Relaxed crystal structures

Li2TaNbO6 (R3), relaxed in r2SCAN:
{"group": "R3", "cell": {"a": 5.211, "c": 14.233}, "sites": [["Li", "3a", 0, 0, 0.357], ["Li", "3a", 0, 0, 0.6419], ["Nb", "3a", 0, 0, 0.1474], ["Ta", "3a", 0, 0, 0.8559], ["O", "9b", 0.3176, 0.0298, 0.2468], ["O", "9b", 0.6834, 0.9708, 0.7584]]}

NaLiNb2O6 (P-31c), relaxed in r2SCAN:
{"group": "P-31c", "cell": {"a": 5.275, "c": 10.075}, "sites": [["Na", "2a", 0, 0, 0.25], ["Li", "2c", "1/3", "2/3", 0.25], ["Nb", "4f", "1/3", "2/3", 0.9673], ["O", "12i", 0.3789, 0.3948, 0.1122]]}

CsBa4Nb3O12 (R-3m), relaxed in r2SCAN:
{"group": "R-3m", "cell": {"a": 6.157, "c": 67.148}, "sites": [["Cs", "6c", 0, 0, 0.1846], ["Ba", "3a", 0, 0, 0], ["Ba", "3b", 0, 0, 0.5], ["Ba", "6c", 0, 0, 0.0625], ["Ba", "6c", 0, 0, 0.3758], ["Ba", "6c", 0, 0, 0.4381], ["Nb", "6c", 0, 0, 0.1282], ["Nb", "6c", 0, 0, 0.2515], ["Nb", "6c", 0, 0, 0.3105], ["O", "6c", 0, 0, 0.1009], ["O", "6c", 0, 0, 0.2246], ["O", "6c", 0, 0, 0.3377], ["O", "18h", 0.162, 0.838, 0.1382], ["O", "18h", 0.1649, 0.8351, 0.6985], ["O", "18h", 0.1662, 0.8338, 0.2601]]}
